Relaxed point defects in Ca3Ga2N4 (C2/c)

Each is one defect in a periodic cell, named by the atoms that it adds and removes. Nearby atoms may have rearranged, and its site needn't be the most stable one. Unless it was free, the lattice is the bulk crystal's, which may come from another functional.

One N vacancy (Ca24Ga16N31, charge +3), loosely relaxed in r2SCAN:
71
Lattice="0.1139 -8.321 -5.5521 0.1139 8.321 -5.5521 10.6272 0 -0.0032" pbc="T T T"
Ca 10.764 0.774 -9.673
Ga 7.651 3.179 -8.862
Ga 2.347 -0.996 -8.831
N 9.131 -0.662 -8.722
N 3.742 3.465 -8.685
Ca 9.567 -3.034 -8.576
N 9.591 2.709 -8.538
N 4.234 -1.472 -8.405
Ca 4.238 1.09 -8.431
N 1.416 -2.712 -8.268
N 6.736 1.475 -8.226
Ca 6.727 -1.128 -8.115
N 7.169 -3.494 -7.956
N 1.819 0.678 -7.937
Ca 1.376 3.04 -7.86
Ga 3.292 -3.2 -7.841
Ga 8.619 1 -7.814
Ca 5.504 -5.012 -7.013
Ca 5.495 3.331 -6.954
Ca 10.743 -0.856 -6.947
Ga 7.564 -3.131 -6.093
Ga 7.605 5.162 -6.08
Ga 2.265 0.976 -6.049
N 3.767 4.817 -5.956
N 9.073 -7.617 -5.934
N 3.621 -3.562 -5.929
N 9.06 0.672 -5.948
Ca 9.282 -5.254 -5.84
Ca 4.193 -1.13 -5.83
Ca 9.47 3.042 -5.751
N 9.484 -2.721 -5.659
N 4.174 1.437 -5.712
N 9.501 5.632 -5.678
Ca 4.323 7.078 -5.737
N 4.141 -6.866 -5.625
N 6.65 -1.454 -5.462
N 1.361 2.702 -5.391
N 6.685 6.877 -5.435
Ca 6.649 -7.204 -5.26
Ca 6.672 1.12 -5.346
Ca 1.341 5.327 -5.336
N 7.038 -4.815 -5.177
Ca 1.336 -2.92 -5.214
N 7.106 3.49 -5.183
N 1.796 7.674 -5.166
N 1.781 -0.667 -5.14
Ga 3.289 3.165 -5.069
Ga 3.527 -5.168 -4.961
Ga 8.556 -1 -5.032
Ga 8.571 7.326 -5.038
Ca 10.658 0.798 -4.181
Ca 5.463 -3.209 -4.135
Ca 5.425 4.964 -4.149
Ga 2.237 -0.979 -3.272
Ga 7.553 3.163 -3.322
N 8.997 -0.668 -3.164
N 3.717 3.471 -3.188
Ca 4.195 1.125 -3.14
Ca 9.447 -3.034 -3.011
N 4.123 -1.436 -2.861
N 9.447 2.701 -2.91
Ca 1.291 3.058 -2.868
N 6.61 1.468 -2.664
N 1.305 -2.679 -2.648
Ca 6.633 -1.087 -2.498
N 7.051 -3.477 -2.401
N 1.728 0.733 -2.403
Ga 3.195 -3.144 -2.254
Ga 8.509 1.003 -2.266
Ca 10.609 -0.822 -1.394
Ga 2.345 0.764 -0.643

One N vacancy (Ca24Ga16N31, charge -3), loosely relaxed in r2SCAN:
71
Lattice="0.1139 -8.321 -5.5521 0.1139 8.321 -5.5521 10.6272 0 -0.0032" pbc="T T T"
Ca 0.365 0.942 -9.789
Ca 4.074 1.417 -9.099
Ga 2.448 -0.967 -8.88
Ga 7.605 3.183 -8.843
N 9.203 -0.643 -8.739
Ca 9.558 -3.042 -8.465
N 4.272 -1.526 -8.386
N 9.528 2.744 -8.409
N 3.874 3.521 -8.422
N 1.383 -2.619 -8.343
Ca 6.683 -1.031 -8.202
N 6.754 1.448 -8.242
Ca 1.494 3.111 -7.994
N 7.126 -3.488 -7.904
N 1.91 0.691 -7.945
Ga 8.674 1.024 -7.844
Ga 3.172 -3.192 -7.74
Ga 3.346 5.156 -7.662
Ca 0.215 -0.768 -7.045
Ca 5.449 3.201 -6.862
Ca 5.118 -5.042 -6.709
Ga 2.596 -7.321 -6.176
Ga 2.39 1.021 -6.093
N 9.175 -7.634 -5.973
N 4.547 -7.26 -6.006
Ga 7.461 -3.143 -6.038
N 9.1 0.669 -5.96
Ga 7.565 5.152 -6.034
N 3.456 -3.506 -5.865
Ca 4.21 -1.148 -5.886
Ca 9.442 -5.179 -5.809
N 3.756 4.844 -5.778
Ca 4.349 7.117 -5.791
N 9.416 -2.687 -5.725
Ca 9.504 3.044 -5.7
N 9.524 5.592 -5.702
Ca 6.76 -7.249 -5.462
N 4.228 1.448 -5.508
Ga 1.833 -5.26 -5.364
N 6.654 -1.41 -5.402
N 1.38 2.692 -5.401
N 6.772 6.849 -5.359
Ca 6.693 1.096 -5.298
Ca 1.368 5.342 -5.275
N 7.009 -4.825 -5.152
Ca 1.204 -2.799 -5.201
N 1.838 -0.621 -5.203
N 1.939 7.669 -5.201
Ga 8.613 -1.012 -5.067
N 7.106 3.485 -5.125
Ga 3.274 3.157 -4.951
Ga 8.692 7.32 -5.048
Ca 0.158 0.788 -4.226
Ca 5.132 -3.461 -4.113
Ca 5.358 4.947 -4.034
Ga 2.331 -0.999 -3.313
N 9.101 -0.708 -3.191
Ga 7.495 3.153 -3.24
N 3.676 3.468 -3.086
Ca 4.271 1.072 -2.964
N 9.435 2.71 -2.965
Ca 9.48 -3.069 -2.86
N 4.177 -1.511 -2.875
Ca 6.616 -1.175 -2.661
N 6.721 1.38 -2.735
Ca 1.269 2.97 -2.698
N 1.341 -2.625 -2.552
N 1.816 0.647 -2.484
N 7.022 -3.484 -2.366
Ga 8.607 0.97 -2.309
Ca 0.191 -0.759 -1.403

One N vacancy (Ca24Ga16N31, charge +1), loosely relaxed in r2SCAN:
71
Lattice="0.1139 -8.321 -5.5521 0.1139 8.321 -5.5521 10.6272 0 -0.0032" pbc="T T T"
Ca 10.8 0.812 -9.687
Ga 7.665 3.166 -8.858
Ga 2.353 -0.992 -8.841
N 9.136 -0.669 -8.717
N 3.777 3.464 -8.725
Ca 9.565 -3.04 -8.582
Ca 4.249 1.117 -8.559
N 9.585 2.701 -8.477
N 4.241 -1.457 -8.405
N 1.413 -2.707 -8.246
N 6.738 1.46 -8.225
Ca 6.72 -1.121 -8.093
N 7.157 -3.486 -7.95
N 1.835 0.676 -7.932
Ca 1.405 3.029 -7.94
Ga 3.303 -3.178 -7.811
Ga 8.627 0.997 -7.808
Ca 5.472 3.315 -6.954
Ca 5.448 -5.016 -6.94
Ca 10.76 -0.848 -6.949
Ga 2.341 -7.326 -6.085
Ga 7.575 -3.146 -6.082
Ga 2.292 0.981 -6.055
Ga 7.595 5.159 -6.086
N 3.762 4.826 -5.955
N 9.084 -7.633 -5.939
N 3.692 -3.525 -5.93
N 9.067 0.672 -5.939
Ca 9.374 -5.271 -5.843
Ca 4.21 -1.132 -5.789
Ca 9.484 3.043 -5.759
Ca 4.225 7.183 -5.81
N 4.239 -6.896 -5.688
N 9.497 -2.713 -5.665
N 4.188 1.451 -5.675
N 9.5 5.622 -5.67
N 6.682 6.87 -5.454
N 6.667 -1.458 -5.445
N 1.367 2.706 -5.403
Ca 6.655 -7.211 -5.292
Ca 1.359 -2.944 -5.253
Ca 6.659 1.123 -5.314
Ca 1.354 5.319 -5.318
N 7.097 -4.833 -5.18
N 1.788 -0.665 -5.151
N 7.098 3.492 -5.177
N 1.809 7.677 -5.17
Ga 3.209 -5.213 -5.045
Ga 8.569 -1.001 -5.03
Ga 3.289 3.168 -5.046
Ga 8.575 7.326 -5.04
Ca 5.377 -3.348 -4.171
Ca 10.692 0.81 -4.175
Ca 5.401 5.011 -4.159
Ga 2.245 -0.98 -3.274
Ga 7.525 3.164 -3.303
N 9.016 -0.678 -3.161
N 3.711 3.488 -3.172
Ca 9.463 -3.039 -3.011
Ca 4.167 1.126 -3.039
N 4.133 -1.458 -2.889
N 9.435 2.702 -2.901
Ca 1.303 3.036 -2.761
N 6.615 1.45 -2.683
N 1.307 -2.686 -2.644
Ca 6.606 -1.135 -2.555
N 7.046 -3.493 -2.409
N 1.739 0.704 -2.394
Ga 3.204 -3.17 -2.272
Ga 8.505 0.987 -2.267
Ca 0.029 -0.812 -1.382

One N vacancy (Ca24Ga16N31, charge -1), loosely relaxed in r2SCAN:
71
Lattice="0.1139 -8.321 -5.5521 0.1139 8.321 -5.5521 10.6272 0 -0.0032" pbc="T T T"
Ca 0.318 0.922 -9.779
Ca 4.232 1.182 -8.956
Ga 7.607 3.178 -8.853
Ga 2.394 -0.983 -8.842
N 9.199 -0.625 -8.754
N 3.661 3.431 -8.745
Ca 9.55 -3.026 -8.496
N 4.261 -1.489 -8.383
N 9.525 2.733 -8.429
N 6.715 1.442 -8.263
N 1.385 -2.661 -8.241
Ca 6.71 -1.087 -8.183
N 1.869 0.711 -7.956
N 7.109 -3.488 -7.924
Ca 1.323 3.068 -7.911
Ga 3.26 -3.157 -7.77
Ga 8.632 1.023 -7.839
Ca 0.151 -0.733 -7.011
Ca 5.391 3.225 -6.944
Ca 5.25 -5.09 -6.779
Ga 2.661 -7.309 -6.066
Ga 7.482 -3.123 -6.063
Ga 2.356 1.02 -6.091
Ga 7.561 5.137 -6.061
N 9.184 -7.625 -5.962
N 4.608 -7.342 -6.025
N 9.074 0.688 -5.953
N 3.528 -3.522 -5.895
N 3.759 4.747 -5.948
Ca 4.322 7.049 -5.873
Ca 9.372 -5.189 -5.775
Ca 4.209 -1.125 -5.807
N 9.422 -2.678 -5.732
Ca 9.467 3.052 -5.682
N 9.517 5.578 -5.695
N 4.211 1.452 -5.578
Ca 6.775 -7.291 -5.417
N 6.649 -1.42 -5.405
N 1.357 2.711 -5.397
N 6.765 6.832 -5.389
Ca 1.17 -2.752 -5.298
Ca 6.668 1.116 -5.301
Ca 1.364 5.327 -5.282
N 7.049 -4.826 -5.171
N 1.801 -0.582 -5.161
N 7.079 3.477 -5.153
N 1.934 7.666 -5.165
Ga 8.679 7.303 -5.064
Ga 2.519 -5.068 -4.975
Ga 8.594 -0.988 -5.047
Ga 3.259 3.14 -4.968
Ca 5.222 -3.431 -4.167
Ca 0.145 0.857 -4.18
Ca 5.374 4.949 -4.105
Ga 2.283 -0.959 -3.28
Ga 7.505 3.163 -3.256
N 9.084 -0.685 -3.178
N 3.68 3.487 -3.113
Ca 4.254 1.069 -2.959
Ca 9.464 -3.035 -2.909
N 4.136 -1.546 -2.941
N 9.459 2.747 -2.883
N 6.712 1.412 -2.733
N 1.292 -2.609 -2.574
Ca 6.614 -1.155 -2.636
Ca 1.322 3.021 -2.533
N 6.984 -3.496 -2.389
N 1.809 0.712 -2.377
Ga 3.143 -3.205 -2.26
Ga 8.591 0.985 -2.29
Ca 0.173 -0.76 -1.382

One N vacancy (Ca24Ga16N31, charge +2, atomic moments summing to 0.5 μB), relaxed in r2SCAN:
71
Lattice="0.1139 -8.321 -5.5521 0.1139 8.321 -5.5521 10.6272 0 -0.0032" pbc="T T T"
Ca 10.783 0.801 -9.684
Ga 7.66 3.171 -8.858
Ga 2.35 -0.991 -8.838
N 9.135 -0.665 -8.72
N 3.767 3.466 -8.71
Ca 9.564 -3.035 -8.575
Ca 4.244 1.103 -8.48
N 9.586 2.704 -8.5
N 4.237 -1.464 -8.405
N 1.416 -2.71 -8.269
N 6.736 1.466 -8.225
Ca 6.725 -1.125 -8.1
N 7.161 -3.49 -7.951
N 1.824 0.677 -7.935
Ca 1.387 3.035 -7.896
Ga 3.296 -3.188 -7.824
Ga 8.625 0.999 -7.809
Ca 5.479 -5.013 -6.976
Ca 5.483 3.322 -6.952
Ca 10.753 -0.859 -6.948
Ga 7.57 -3.139 -6.085
Ga 2.277 0.978 -6.051
Ga 7.598 5.163 -6.084
N 3.767 4.826 -5.957
N 9.076 -7.624 -5.937
N 3.667 -3.541 -5.929
N 9.063 0.67 -5.942
Ca 9.344 -5.262 -5.843
Ca 4.2 -1.132 -5.809
Ca 9.478 3.042 -5.753
Ca 4.273 7.131 -5.788
N 4.188 -6.873 -5.654
N 9.489 -2.716 -5.658
N 4.181 1.443 -5.69
N 9.499 5.628 -5.671
N 6.655 -1.459 -5.448
N 1.367 2.704 -5.389
N 6.679 6.875 -5.444
Ca 6.655 -7.205 -5.275
Ca 6.669 1.121 -5.33
Ca 1.348 5.325 -5.338
N 7.076 -4.827 -5.18
Ca 1.345 -2.94 -5.24
N 7.102 3.493 -5.181
N 1.804 7.675 -5.171
N 1.783 -0.668 -5.146
Ga 3.292 3.17 -5.058
Ga 3.364 -5.19 -5.005
Ga 8.56 -1.001 -5.029
Ga 8.57 7.329 -5.039
Ca 5.422 -3.286 -4.155
Ca 10.674 0.8 -4.176
Ca 5.413 4.991 -4.154
Ga 2.24 -0.979 -3.273
Ga 7.537 3.164 -3.313
N 9.004 -0.673 -3.16
N 3.714 3.48 -3.179
Ca 4.179 1.127 -3.09
Ca 9.453 -3.037 -3.001
N 4.127 -1.45 -2.88
N 9.439 2.701 -2.913
Ca 1.295 3.048 -2.804
N 1.307 -2.685 -2.653
N 6.609 1.46 -2.672
Ca 6.618 -1.113 -2.533
N 7.045 -3.487 -2.405
N 1.734 0.717 -2.401
Ga 3.199 -3.159 -2.266
Ga 8.505 0.997 -2.267
Ca 10.63 -0.819 -1.392
Ga 2.284 0.881 -0.589

One N vacancy (Ca24Ga16N31, charge -2, atomic moments summing to 0.4 μB), loosely relaxed in r2SCAN:
71
Lattice="0.1139 -8.321 -5.5521 0.1139 8.321 -5.5521 10.6272 0 -0.0032" pbc="T T T"
Ca 0.388 1.014 -9.821
Ca 4.213 1.223 -8.961
Ga 7.611 3.178 -8.852
Ga 2.41 -0.971 -8.848
N 9.198 -0.628 -8.757
N 3.763 3.459 -8.662
Ca 9.557 -3.036 -8.473
N 4.264 -1.499 -8.367
N 9.526 2.74 -8.415
N 1.389 -2.634 -8.275
N 6.724 1.44 -8.257
Ca 6.715 -1.08 -8.185
N 7.111 -3.495 -7.923
N 1.883 0.713 -7.944
Ca 1.345 3.081 -7.88
Ga 3.232 -3.17 -7.751
Ga 8.649 1.024 -7.85
Ca 0.165 -0.726 -7.039
Ca 5.405 3.234 -6.917
Ca 5.208 -5.081 -6.755
Ga 2.63 -7.275 -6.089
Ga 7.471 -3.133 -6.06
Ga 2.364 1.003 -6.08
Ga 7.562 5.147 -6.059
N 9.173 -7.623 -5.972
N 4.585 -7.313 -6.025
N 9.079 0.684 -5.961
N 3.5 -3.532 -5.869
N 3.755 4.767 -5.898
Ca 4.308 7.075 -5.869
Ca 9.419 -5.187 -5.806
Ca 4.204 -1.149 -5.813
N 9.401 -2.676 -5.733
Ca 9.462 3.049 -5.655
N 9.516 5.58 -5.689
N 4.211 1.445 -5.561
Ca 6.77 -7.281 -5.433
Ca 1.149 -2.815 -5.378
N 6.646 -1.412 -5.414
N 1.362 2.696 -5.381
N 6.762 6.839 -5.388
Ca 6.668 1.112 -5.311
Ca 1.364 5.345 -5.284
N 7.043 -4.829 -5.17
N 1.8 -0.623 -5.185
N 7.069 3.484 -5.156
N 1.945 7.679 -5.169
Ga 8.595 -0.991 -5.056
Ga 8.689 7.317 -5.061
Ga 3.261 3.14 -4.954
Ga 2.432 -5.099 -4.915
Ca 5.214 -3.443 -4.158
Ca 0.143 0.823 -4.198
Ca 5.362 4.962 -4.087
Ga 2.282 -0.994 -3.304
Ga 7.481 3.155 -3.266
N 9.089 -0.696 -3.183
N 3.678 3.485 -3.099
Ca 4.244 1.063 -2.961
N 9.426 2.72 -2.967
Ca 9.488 -3.044 -2.891
N 4.147 -1.54 -2.939
N 6.701 1.394 -2.743
Ca 6.614 -1.161 -2.649
Ca 1.289 2.995 -2.578
N 1.309 -2.611 -2.526
N 6.999 -3.491 -2.389
N 1.821 0.685 -2.425
Ga 8.586 0.981 -2.308
Ga 3.172 -3.202 -2.221
Ca 0.189 -0.734 -1.379

One Ca vacancy (Ca23Ga16N32, charge -2), relaxed in r2SCAN:
71
Lattice="0.1139 -8.321 -5.5521 0.1139 8.321 -5.5521 10.6272 0 -0.0032" pbc="T T T"
Ga 2.318 -0.977 -8.916
Ga 7.614 3.201 -8.823
N 9.026 -0.75 -8.659
N 3.829 3.474 -8.735
Ca 4.273 1.099 -8.601
Ca 9.579 -3.056 -8.495
N 4.257 -1.464 -8.446
Ca 1.303 2.768 -8.432
N 9.504 2.788 -8.427
N 1.415 -2.694 -8.212
N 6.739 1.466 -8.214
Ca 6.734 -1.131 -8.02
N 7.158 -3.505 -7.94
N 1.966 0.64 -7.927
Ga 8.696 1.001 -7.911
Ga 3.32 -3.138 -7.817
Ca 0.186 -0.735 -7.071
Ca 5.481 -4.997 -6.955
Ca 5.43 3.323 -6.933
Ga 7.656 -3.228 -6.061
Ga 2.306 1.02 -6.069
Ga 7.592 5.184 -6.073
N 8.949 -7.68 -5.965
Ga 2.217 -7.321 -5.977
N 9.1 0.689 -5.984
N 3.788 -3.452 -5.947
N 3.755 4.816 -5.949
Ca 4.182 7.189 -5.867
Ca 4.168 -1.098 -5.804
Ca 9.527 3.038 -5.837
N 4.174 -6.853 -5.672
N 9.517 -2.715 -5.653
N 9.498 5.629 -5.676
N 4.207 1.465 -5.615
N 1.409 -5.534 -5.464
N 6.698 -1.459 -5.451
Ca 9.611 -5.556 -5.448
Ca 1.313 -2.997 -5.353
N 1.365 2.696 -5.43
Ca 1.336 5.265 -5.395
N 6.659 6.857 -5.442
Ca 6.642 -7.222 -5.29
Ca 6.691 1.131 -5.338
N 7.083 -4.848 -5.152
N 1.783 -0.65 -5.156
N 7.103 3.501 -5.191
N 1.89 7.57 -5.23
Ga 3.297 -5.12 -5.063
Ga 8.613 -0.994 -5.071
Ga 3.257 3.173 -5.013
Ga 8.599 7.346 -4.973
Ca 5.399 -3.27 -4.169
Ca 0.087 0.849 -4.168
Ca 5.399 5.044 -4.169
Ga 2.187 -0.991 -3.263
Ga 7.541 3.174 -3.325
N 9.019 -0.65 -3.18
N 3.695 3.5 -3.148
Ca 9.484 -2.998 -2.98
Ca 4.108 1.132 -3
N 4.102 -1.456 -2.885
N 9.434 2.698 -2.92
N 1.281 -2.715 -2.682
N 6.591 1.465 -2.718
Ca 6.632 -1.096 -2.534
Ca 1.269 3.04 -2.495
N 7.009 -3.451 -2.391
N 1.698 0.692 -2.353
Ga 3.143 -3.227 -2.275
Ga 8.494 1.022 -2.271
Ca 10.616 -0.732 -1.263

One Ga vacancy (Ca24Ga15N32, charge -3), loosely relaxed in r2SCAN:
71
Lattice="0.1139 -8.321 -5.5521 0.1139 8.321 -5.5521 10.6272 0 -0.0032" pbc="T T T"
Ca 0.276 0.904 -9.735
Ga 2.354 -1.026 -8.988
Ga 7.614 3.171 -8.863
N 9.156 -0.671 -8.719
Ca 4.257 1.138 -8.738
N 3.793 3.467 -8.727
N 4.257 -1.488 -8.557
Ca 9.579 -2.997 -8.486
N 9.559 2.703 -8.437
N 1.42 -2.688 -8.28
N 6.748 1.43 -8.244
Ca 6.657 -1.136 -8.023
N 1.951 0.565 -8.024
N 7.114 -3.48 -7.933
Ga 3.298 -3.159 -7.794
Ga 8.667 0.994 -7.809
Ca 1.531 2.769 -7.631
Ca 5.408 -4.999 -6.905
Ca 0.313 -0.784 -6.947
Ca 5.425 3.259 -6.918
Ga 2.32 -7.32 -6.159
Ca 3.506 -0.503 -6.179
Ga 7.568 5.154 -6.082
N 9.101 -7.648 -5.957
Ga 7.582 -3.173 -6.05
N 3.711 -3.474 -5.94
N 9.141 0.674 -5.947
N 3.744 4.763 -5.927
Ca 9.511 -5.288 -5.81
Ca 4.213 7.143 -5.83
N 4.202 -6.857 -5.669
N 9.5 -2.765 -5.7
N 9.476 5.627 -5.697
Ca 9.498 3.052 -5.62
N 1.361 -5.657 -5.544
N 4.383 1.57 -5.509
N 6.691 6.888 -5.49
Ca 6.698 -7.213 -5.365
N 6.763 -1.447 -5.433
Ca 1.337 5.299 -5.354
Ca 6.671 1.057 -5.272
N 1.812 7.648 -5.285
N 7.086 -4.848 -5.181
Ca 1.28 -3.138 -5.168
N 1.224 2.951 -5.22
N 7.116 3.494 -5.159
N 1.615 -0.912 -5.051
Ga 3.222 -5.14 -5.042
Ga 8.679 -1.01 -5.046
Ga 3.175 3.032 -5.023
Ga 8.608 7.323 -5.035
Ca 5.279 -3.084 -4.264
Ca 0.351 0.852 -4.341
Ca 5.334 4.927 -4.171
Ga 2.242 -1.074 -3.275
Ga 7.512 3.182 -3.271
N 9.056 -0.687 -3.171
Ca 4.169 1.105 -3.093
N 3.689 3.475 -3.121
Ca 9.497 -3.113 -2.902
N 9.411 2.758 -2.861
N 4.13 -1.485 -2.766
N 6.653 1.439 -2.64
Ca 1.278 3.07 -2.632
N 1.284 -2.766 -2.536
Ca 6.674 -1.127 -2.54
N 1.771 0.667 -2.452
N 7.028 -3.487 -2.412
Ga 8.595 1.004 -2.31
Ga 3.176 -3.23 -2.22
Ca 0.055 -0.814 -1.436

One Ga vacancy (Ca24Ga15N32, charge -2, atomic moments summing to 0.7 μB), loosely relaxed in r2SCAN:
71
Lattice="0.1139 -8.321 -5.5521 0.1139 8.321 -5.5521 10.6272 0 -0.0032" pbc="T T T"
Ca 0.228 0.914 -9.735
Ga 2.36 -1.053 -8.941
Ga 7.618 3.175 -8.863
N 9.149 -0.664 -8.716
Ca 4.276 1.138 -8.703
N 3.788 3.469 -8.717
Ca 9.569 -3.008 -8.519
N 4.252 -1.496 -8.532
N 9.559 2.702 -8.433
N 1.427 -2.7 -8.261
N 6.74 1.439 -8.245
Ca 6.67 -1.133 -8.032
N 1.934 0.571 -8.03
N 7.124 -3.477 -7.937
Ga 3.309 -3.195 -7.797
Ga 8.654 1.001 -7.801
Ca 1.507 2.833 -7.661
Ca 5.427 -5.008 -6.923
Ca 0.268 -0.812 -6.94
Ca 5.435 3.278 -6.916
Ga 2.314 -7.311 -6.144
Ga 7.587 -3.163 -6.055
Ca 3.664 -0.67 -6.091
Ga 7.573 5.163 -6.083
N 9.097 -7.639 -5.952
N 3.725 -3.48 -5.939
N 9.136 0.676 -5.944
N 3.733 4.773 -5.924
Ca 9.498 -5.275 -5.837
Ca 4.229 7.155 -5.827
N 4.197 -6.861 -5.661
N 9.506 -2.75 -5.699
Ca 9.492 3.065 -5.657
N 9.476 5.643 -5.695
N 4.341 1.54 -5.558
N 1.363 -5.651 -5.531
N 6.685 6.885 -5.473
Ca 6.695 -7.211 -5.363
N 6.755 -1.443 -5.43
Ca 6.671 1.074 -5.29
Ca 1.326 5.289 -5.339
N 7.085 -4.838 -5.18
Ca 1.291 -3.146 -5.203
N 1.217 2.942 -5.239
N 7.114 3.499 -5.162
N 1.802 7.676 -5.221
N 1.643 -0.903 -5.086
Ga 3.235 -5.144 -5.035
Ga 8.671 -1.003 -5.04
Ga 3.167 3.02 -5.046
Ga 8.599 7.331 -5.033
Ca 0.334 0.851 -4.337
Ca 5.304 -3.121 -4.247
Ca 5.345 4.928 -4.174
Ga 2.243 -1.058 -3.285
Ga 7.513 3.183 -3.278
N 9.058 -0.681 -3.167
Ca 4.174 1.108 -3.078
N 3.69 3.457 -3.141
Ca 9.492 -3.103 -2.929
N 9.412 2.749 -2.872
N 4.126 -1.473 -2.788
N 6.649 1.441 -2.653
Ca 1.265 3.062 -2.639
N 1.296 -2.73 -2.54
Ca 6.662 -1.12 -2.54
N 7.031 -3.483 -2.41
N 1.764 0.659 -2.437
Ga 8.587 1.006 -2.309
Ga 3.19 -3.213 -2.221
Ca 0.04 -0.809 -1.429

One interstitial N atom (Ca24Ga16N33, charge +1, atomic moments summing to 1.4 μB), loosely relaxed in r2SCAN:
73
Lattice="0.1139 -8.321 -5.5521 0.1139 8.321 -5.5521 10.6272 0 -0.0032" pbc="T T T"
Ca 0.236 0.769 -9.714
Ga 2.365 -1.014 -8.87
Ga 7.644 3.169 -8.855
N 9.126 -0.693 -8.715
N 3.826 3.484 -8.73
Ca 9.597 -2.971 -8.573
Ca 4.254 1.102 -8.566
N 9.558 2.697 -8.505
N 4.266 -1.449 -8.436
N 1.449 -2.715 -8.221
N 6.745 1.444 -8.216
Ca 1.438 3.022 -8.147
N 7.205 -3.511 -7.987
Ca 6.723 -1.145 -8.048
N 1.86 0.655 -7.969
Ga 3.367 -3.149 -7.817
Ga 8.648 0.976 -7.841
Ca 5.433 3.33 -6.988
Ca 5.471 -5.025 -6.94
Ca 0.174 -0.841 -6.934
Ga 2.3 -7.335 -6.073
Ga 7.633 -3.203 -6.088
Ga 2.301 1.002 -6.105
Ga 7.577 5.176 -6.124
N 3.768 -3.504 -5.955
N 9.093 0.68 -5.961
Ca 9.532 3.068 -5.974
N 3.758 4.85 -5.969
N 9.051 -7.671 -5.878
Ca 4.192 7.218 -5.884
Ca 4.195 -1.123 -5.795
N 4.206 -6.871 -5.684
N 9.509 -2.704 -5.651
N 4.202 1.454 -5.695
N 9.483 5.628 -5.719
Ca 9.54 -5.31 -5.555
N 6.694 -1.474 -5.47
N 1.392 2.703 -5.494
N 6.661 6.875 -5.494
N 1.388 -5.639 -5.409
Ca 6.678 1.122 -5.432
Ca 1.367 -3.039 -5.319
N 7.029 3.508 -5.27
Ca 1.348 5.256 -5.32
Ca 6.637 -7.22 -5.225
N 7.103 -4.856 -5.185
N 1.797 -0.664 -5.187
N 1.808 7.627 -5.19
Ga 3.286 3.175 -5.065
Ga 3.283 -5.169 -5.035
Ga 8.584 -0.985 -5.049
Ga 8.559 7.298 -5.036
Ca 5.4 -3.345 -4.211
Ca 0.128 0.85 -4.194
Ca 5.359 5.092 -4.224
N 9.491 2.986 -3.575
Ga 7.347 3.211 -3.444
Ga 2.235 -0.992 -3.32
N 9.02 -0.647 -3.164
N 3.757 3.497 -3.189
Ca 4.165 1.124 -3.09
Ca 9.465 -3.001 -3.023
N 4.138 -1.455 -2.941
N 6.695 1.493 -2.756
N 1.31 -2.699 -2.692
Ca 6.549 -1.176 -2.625
Ca 1.451 3.059 -2.475
N 7.049 -3.48 -2.44
N 1.77 0.68 -2.408
N 9.686 2.533 -2.378
Ga 3.203 -3.167 -2.288
Ga 8.413 0.849 -2.13
Ca 0.057 -0.837 -1.393

One interstitial N atom (Ca24Ga16N33, charge +3), relaxed in r2SCAN:
73
Lattice="0.1139 -8.321 -5.5521 0.1139 8.321 -5.5521 10.6272 0 -0.0032" pbc="T T T"
Ca 0.198 0.787 -9.718
Ga 7.621 3.163 -8.853
Ga 2.367 -0.974 -8.801
N 9.114 -0.665 -8.77
Ca 9.633 -2.981 -8.663
N 3.814 3.478 -8.713
Ca 4.285 1.122 -8.634
N 9.541 2.69 -8.534
N 4.275 -1.413 -8.392
Ca 1.413 3.06 -8.314
N 6.711 1.457 -8.193
N 1.47 -2.617 -8.096
Ca 6.731 -1.128 -8.053
N 7.246 -3.499 -7.971
N 1.832 0.737 -7.93
Ga 8.612 0.963 -7.873
Ga 3.363 -3.101 -7.781
Ca 5.497 -4.993 -6.945
Ca 10.744 -0.839 -6.948
Ca 5.411 3.327 -6.942
Ga 2.428 0.793 -6.152
Ga 7.629 -3.184 -6.076
Ca 9.298 3.049 -6.087
Ga 7.548 5.22 -6.11
N 9.081 -7.589 -5.959
Ga 2.298 -7.358 -6.016
N 9.045 0.68 -5.972
N 3.774 -3.51 -5.933
N 3.657 4.822 -5.919
N 9.442 5.702 -5.793
Ca 4.177 7.191 -5.841
N 4.198 -6.863 -5.693
Ca 4.288 -1.226 -5.711
Ca 9.494 -5.265 -5.575
N 9.502 -2.696 -5.644
N 4.077 1.534 -5.581
N 6.635 6.908 -5.501
N 1.369 -5.633 -5.357
N 6.671 -1.47 -5.444
Ca 6.66 1.127 -5.36
Ca 6.628 -7.202 -5.255
Ca 1.354 -2.997 -5.338
N 7.097 -4.843 -5.176
N 1.813 -0.68 -5.166
N 7.071 3.521 -5.211
Ca 1.271 5.339 -5.203
Ga 8.551 -0.996 -5.058
Ga 8.544 7.344 -5.087
N 1.796 7.656 -5.117
Ga 3.287 -5.157 -5.035
N 1.004 2.869 -4.9
Ga 3.294 3.221 -4.948
Ca 5.397 -3.396 -4.17
Ca 0.085 0.731 -4.167
N 10.708 3.52 -4.162
Ca 5.398 5.089 -4.17
N 9.78 2.867 -3.434
Ga 7.503 3.222 -3.389
Ga 2.245 -0.996 -3.284
N 8.985 -0.682 -3.176
N 3.727 3.52 -3.127
Ca 9.441 -2.999 -3.004
Ca 4.139 1.126 -2.971
N 4.125 -1.469 -2.895
N 6.722 1.534 -2.752
N 1.293 -2.698 -2.708
Ca 6.509 -1.228 -2.631
N 7.019 -3.511 -2.404
N 1.751 0.679 -2.364
Ga 3.163 -3.184 -2.262
Ga 8.37 0.788 -2.185
Ca 1.504 3.049 -2.249
Ca 0.058 -0.848 -1.389
